Computed properties of Cu2ZnIn2Se4S (Cm)

This crystal was modelled from Cu2CdIn2Se5 (Cm; itself a constructed crystal) by replacing Cd by Zn, then replacing 20% of the Se by S in an ordered pattern.

Structure relaxed by r2SCAN in our DFT code. Also run on that structure: the hybrid HSE06 (our DFT code). Relaxed separately: PBEsol (our DFT code).

Computing times, on virtual CPUs of a shared AMD EPYC server
Method | k-points | One run
r2SCAN (our DFT code) | 6×5×6 | 2.9 min on 2 CPUs
r2SCAN (GPAW) | 6×5×6 | not given
PBEsol (our DFT code) | 6×5×6 | 2.7 min on 1 CPU
r2SCAN+D4 (our DFT code) | 6×5×6 | 2.5 min on 1 CPU
HSE06 (our DFT code) | 4×3×4 | 1.9 min on 2 CPUs
r2SCAN0 (our DFT code) | 4×3×4 | 3.3 min on 2 CPUs
One run is the wall time to compute the 10-atom cell from scratch, at fixed geometry with those k-points, plus any analysis of its bands, orbitals and charges, which differs between methods.

The formation energy's elemental references include the S8 molecule.

The crystal is monoclinic (Cm). Its primitive cell in POSCAR format:
Cu2ZnIn2Se4S
1.0
0.7671 -3.9871 0
-1.5115 -0.2908 -5.4942
9.9687 3.9853 0.006
Cu S Se Zn In
2 1 4 1 2
Direct
0.9982 0.9842 0.9964
0.8117 0.7944 0.6234
0.9047 0.6686 0.8095
0.7068 0.472 0.4136
0.5067 0.2217 0.0134
0.3071 0.0205 0.6142
0.0954 0.8231 0.1907
0.5994 0.58 0.1988
0.4084 0.4104 0.8167
0.2025 0.1764 0.405

Zn has 4 Se at 2.42 to 2.50 Å; Cu has 1 S at 2.26 to 2.28 and 3 Se at 2.42 to 2.46 Å.

Property | Method and value
Band gap (eV) | r2SCAN gives 0.06, HSE06 gives 0.78, PBEsol gives 0.00
Formation energy (eV/atom) | r2SCAN gives −0.624, PBEsol gives −0.470
Volume per atom (Å³) | r2SCAN gives 23.51, PBEsol gives 23.04
Bulk modulus (GPa) | PBEsol gives 65
Shear modulus (GPa) | PBEsol gives 24
Debye temperature from elasticity (K) | PBEsol gives 246

The r2SCAN gap is so narrow that the bands may be crossed or inverted. r2SCAN0 typically makes a semiconductor's gap 0.7 eV too wide. The hybrid r2SCAN0 in our DFT code disagrees on the band gap, giving 1.64 eV.

At 0 K, PBEsol finds no imaginary vibration at the zone centre.